Relaxed structures from a DFT study of CO adsorbed on Ru(0001) precovered with 13.8 O per nm²

They can include metastable forms and reference structures, such as a clean host or a free molecule. Learned potentials proposed many of the starting structures, and made any amorphous part.

A slab (CO15Ru64), relaxed in rev-vdW-DF2 with the first 32 atoms held:
80
Lattice="10.8425 0 0 -5.4212 9.3898 0 0 0 25" pbc="T T F"
Ru 0 1.565 6
Ru 2.711 1.565 6
Ru 5.421 1.565 6
Ru 8.132 1.565 6
Ru -1.355 3.912 6
Ru 1.355 3.912 6
Ru 4.066 3.912 6
Ru 6.777 3.912 6
Ru -2.711 6.26 6
Ru 0 6.26 6
Ru 2.711 6.26 6
Ru 5.421 6.26 6
Ru -4.066 8.607 6
Ru -1.355 8.607 6
Ru 1.355 8.607 6
Ru 4.066 8.607 6
Ru 1.355 0.783 8.138
Ru 4.066 0.783 8.138
Ru 6.777 0.783 8.138
Ru 9.487 0.783 8.138
Ru 0 3.13 8.138
Ru 2.711 3.13 8.138
Ru 5.421 3.13 8.138
Ru 8.132 3.13 8.138
Ru -1.355 5.477 8.138
Ru 1.355 5.477 8.138
Ru 4.066 5.477 8.138
Ru 6.777 5.477 8.138
Ru -2.711 7.825 8.138
Ru 0 7.825 8.138
Ru 2.711 7.825 8.138
Ru 5.421 7.825 8.138
Ru -0.001 1.575 10.249
Ru 6.754 3.905 10.232
Ru 4.045 8.603 10.229
Ru 2.704 1.568 10.266
Ru 5.41 1.581 10.254
Ru 8.124 1.569 10.292
Ru -1.348 3.914 10.251
Ru 1.346 3.916 10.272
Ru 4.074 3.902 10.254
Ru -2.71 6.277 10.254
Ru -0.004 6.261 10.267
Ru 2.7 6.277 10.252
Ru 5.411 6.262 10.309
Ru -4.054 8.606 10.257
Ru -1.365 8.609 10.275
Ru 1.36 8.598 10.254
Ru 6.809 0.805 12.401
Ru 9.451 0.794 12.411
Ru 8.124 3.096 12.411
Ru 1.35 0.78 12.496
Ru 4.069 0.79 12.487
Ru -0.037 3.11 12.463
Ru 2.713 3.131 12.486
Ru 5.448 3.141 12.468
Ru -1.358 5.475 12.497
Ru 1.353 5.485 12.489
Ru 4.076 5.487 12.48
Ru 6.772 5.475 12.489
Ru -2.736 7.81 12.488
Ru 0.006 7.83 12.486
Ru 5.415 7.826 12.489
Ru 2.73 7.851 12.469
O -0.076 1.556 13.674
O 2.711 1.574 13.702
O 5.495 1.567 13.663
O -1.402 3.852 13.676
O 1.33 3.901 13.671
O 4.078 3.91 13.691
O 6.823 3.857 13.689
O -2.713 6.249 13.71
O 0.004 6.264 13.704
O 2.712 6.279 13.69
O -4.076 8.61 13.711
O -1.36 8.607 13.677
O 1.39 8.678 13.666
O 4.041 8.676 13.69
C 5.416 6.255 13.935
O 5.422 6.259 15.11

A slab (CO15Ru64), relaxed in rev-vdW-DF2 with the first 32 atoms held:
80
Lattice="10.8425 0 0 -5.4212 9.3898 0 0 0 25" pbc="T T F"
Ru 0 1.565 6
Ru 2.711 1.565 6
Ru 5.421 1.565 6
Ru 8.132 1.565 6
Ru -1.355 3.912 6
Ru 1.355 3.912 6
Ru 4.066 3.912 6
Ru 6.777 3.912 6
Ru -2.711 6.26 6
Ru 0 6.26 6
Ru 2.711 6.26 6
Ru 5.421 6.26 6
Ru -4.066 8.607 6
Ru -1.355 8.607 6
Ru 1.355 8.607 6
Ru 4.066 8.607 6
Ru 1.355 0.783 8.138
Ru 4.066 0.783 8.138
Ru 6.777 0.783 8.138
Ru 9.487 0.783 8.138
Ru 0 3.13 8.138
Ru 2.711 3.13 8.138
Ru 5.421 3.13 8.138
Ru 8.132 3.13 8.138
Ru -1.355 5.477 8.138
Ru 1.355 5.477 8.138
Ru 4.066 5.477 8.138
Ru 6.777 5.477 8.138
Ru -2.711 7.825 8.138
Ru 0 7.825 8.138
Ru 2.711 7.825 8.138
Ru 5.421 7.825 8.138
Ru -1.355 3.903 10.236
Ru 2.709 6.277 10.247
Ru -1.366 8.607 10.234
Ru -0.006 1.57 10.265
Ru 2.706 1.571 10.274
Ru 5.418 1.566 10.266
Ru 8.12 1.571 10.272
Ru 1.34 3.905 10.257
Ru 4.061 3.915 10.273
Ru 6.777 3.909 10.252
Ru -2.716 6.274 10.275
Ru -0.008 6.275 10.285
Ru 5.411 6.274 10.253
Ru -4.076 8.611 10.258
Ru 1.36 8.614 10.255
Ru 4.058 8.608 10.271
Ru -1.369 5.502 12.425
Ru 6.804 5.507 12.404
Ru -2.683 7.777 12.413
Ru 1.351 0.778 12.488
Ru 4.064 0.78 12.494
Ru 6.768 0.784 12.491
Ru 9.486 0.787 12.48
Ru 2.701 3.137 12.487
Ru 5.427 3.135 12.483
Ru -0.008 3.151 12.489
Ru 8.133 3.172 12.469
Ru 1.34 5.494 12.467
Ru 4.061 5.488 12.492
Ru -0.037 7.798 12.473
Ru 2.685 7.812 12.481
Ru 5.445 7.811 12.462
O -0.01 1.568 13.694
O 2.701 1.563 13.691
O 5.423 1.57 13.702
O 8.132 1.589 13.676
O 1.345 3.933 13.695
O 4.068 3.918 13.684
O -1.389 3.979 13.692
O 6.803 3.992 13.669
O 2.691 6.263 13.708
O 5.492 6.259 13.675
O -4.015 8.543 13.661
O -1.395 8.567 13.698
O 1.329 8.599 13.692
O 4.071 8.593 13.666
C -0.137 6.262 13.925
O -0.09 6.25 15.1

A slab (CO15Ru64), relaxed in rev-vdW-DF2 with the first 32 atoms held:
80
Lattice="10.8425 0 0 -5.4212 9.3898 0 0 0 25" pbc="T T F"
Ru 0 1.565 6
Ru 2.711 1.565 6
Ru 5.421 1.565 6
Ru 8.132 1.565 6
Ru -1.355 3.912 6
Ru 1.355 3.912 6
Ru 4.066 3.912 6
Ru 6.777 3.912 6
Ru -2.711 6.26 6
Ru 0 6.26 6
Ru 2.711 6.26 6
Ru 5.421 6.26 6
Ru -4.066 8.607 6
Ru -1.355 8.607 6
Ru 1.355 8.607 6
Ru 4.066 8.607 6
Ru 1.355 0.783 8.138
Ru 4.066 0.783 8.138
Ru 6.777 0.783 8.138
Ru 9.487 0.783 8.138
Ru 0 3.13 8.138
Ru 2.711 3.13 8.138
Ru 5.421 3.13 8.138
Ru 8.132 3.13 8.138
Ru -1.355 5.477 8.138
Ru 1.355 5.477 8.138
Ru 4.066 5.477 8.138
Ru 6.777 5.477 8.138
Ru -2.711 7.825 8.138
Ru 0 7.825 8.138
Ru 2.711 7.825 8.138
Ru 5.421 7.825 8.138
Ru -1.368 3.902 10.236
Ru 2.711 6.27 10.25
Ru 5.41 6.278 10.247
Ru -1.353 8.606 10.237
Ru -0.003 1.569 10.272
Ru 2.705 1.567 10.266
Ru 5.418 1.571 10.274
Ru 8.126 1.571 10.266
Ru 1.348 3.911 10.25
Ru 4.061 3.918 10.273
Ru 6.783 3.904 10.259
Ru -2.715 6.276 10.288
Ru -0.009 6.275 10.276
Ru -4.081 8.611 10.254
Ru 1.353 8.613 10.256
Ru 4.065 8.609 10.272
Ru -1.344 5.503 12.427
Ru 1.325 5.507 12.403
Ru -0.035 7.775 12.413
Ru 1.358 0.783 12.491
Ru 4.066 0.78 12.493
Ru 6.775 0.78 12.489
Ru 9.477 0.786 12.48
Ru 2.702 3.138 12.483
Ru 5.428 3.137 12.487
Ru 8.138 3.15 12.49
Ru -0.003 3.172 12.467
Ru 4.066 5.489 12.494
Ru 6.789 5.495 12.467
Ru -2.685 7.801 12.473
Ru 2.678 7.809 12.461
Ru 5.44 7.814 12.483
O -0.007 1.588 13.673
O 2.704 1.57 13.699
O 5.424 1.565 13.693
O 8.136 1.57 13.698
O 4.061 3.918 13.684
O 6.786 3.934 13.696
O -1.322 3.979 13.691
O 1.326 3.991 13.668
O 2.636 6.259 13.677
O 5.44 6.264 13.709
O 1.296 8.542 13.662
O -4.047 8.601 13.694
O -1.322 8.568 13.697
O 4.05 8.593 13.666
C -2.567 6.265 13.927
O -2.616 6.253 15.101

A slab (CO15Ru64), relaxed in rev-vdW-DF2 with the first 32 atoms held:
80
Lattice="10.8425 0 0 -5.4212 9.3898 0 0 0 25" pbc="T T F"
Ru 0 1.565 6
Ru 2.711 1.565 6
Ru 5.421 1.565 6
Ru 8.132 1.565 6
Ru -1.355 3.912 6
Ru 1.355 3.912 6
Ru 4.066 3.912 6
Ru 6.777 3.912 6
Ru -2.711 6.26 6
Ru 0 6.26 6
Ru 2.711 6.26 6
Ru 5.421 6.26 6
Ru -4.066 8.607 6
Ru -1.355 8.607 6
Ru 1.355 8.607 6
Ru 4.066 8.607 6
Ru 1.355 0.783 8.138
Ru 4.066 0.783 8.138
Ru 6.777 0.783 8.138
Ru 9.487 0.783 8.138
Ru 0 3.13 8.138
Ru 2.711 3.13 8.138
Ru 5.421 3.13 8.138
Ru 8.132 3.13 8.138
Ru -1.355 5.477 8.138
Ru 1.355 5.477 8.138
Ru 4.066 5.477 8.138
Ru 6.777 5.477 8.138
Ru -2.711 7.825 8.138
Ru 0 7.825 8.138
Ru 2.711 7.825 8.138
Ru 5.421 7.825 8.138
Ru -0.004 1.564 10.269
Ru 2.725 1.583 10.255
Ru 5.421 1.554 10.277
Ru 8.106 1.58 10.255
Ru -1.385 3.911 10.259
Ru 1.376 3.911 10.258
Ru 4.045 3.925 10.277
Ru 6.786 3.918 10.277
Ru -2.725 6.249 10.256
Ru 2.722 6.243 10.258
Ru 5.412 6.238 10.255
Ru -0.005 6.262 10.282
Ru -4.075 8.612 10.267
Ru -1.353 8.626 10.256
Ru 1.342 8.634 10.259
Ru 4.065 8.611 10.269
Ru 1.252 0.724 12.421
Ru 9.579 0.729 12.425
Ru -0.002 3.129 12.396
Ru -2.713 7.827 12.395
Ru 2.71 7.827 12.396
Ru 5.42 7.943 12.42
Ru 4.028 0.766 12.476
Ru 6.807 0.769 12.48
Ru 2.679 3.109 12.478
Ru 5.415 3.134 12.479
Ru 8.158 3.11 12.479
Ru -1.37 5.472 12.486
Ru 1.367 5.471 12.483
Ru 4.067 5.516 12.48
Ru 6.772 5.518 12.477
Ru -0.002 7.841 12.485
O 2.595 1.5 13.652
O 8.239 1.503 13.659
O 5.416 1.554 13.674
O -1.318 3.853 13.68
O 1.313 3.852 13.682
O 4.051 3.921 13.679
O 6.783 3.922 13.674
O -2.743 6.326 13.683
O -0.001 6.262 13.672
O 2.741 6.327 13.682
O 5.42 6.393 13.652
O -1.429 8.603 13.682
O 1.425 8.603 13.682
O 10.84 0.002 13.826
C 0.532 4.999 16.53
O 1.512 5.559 16.642
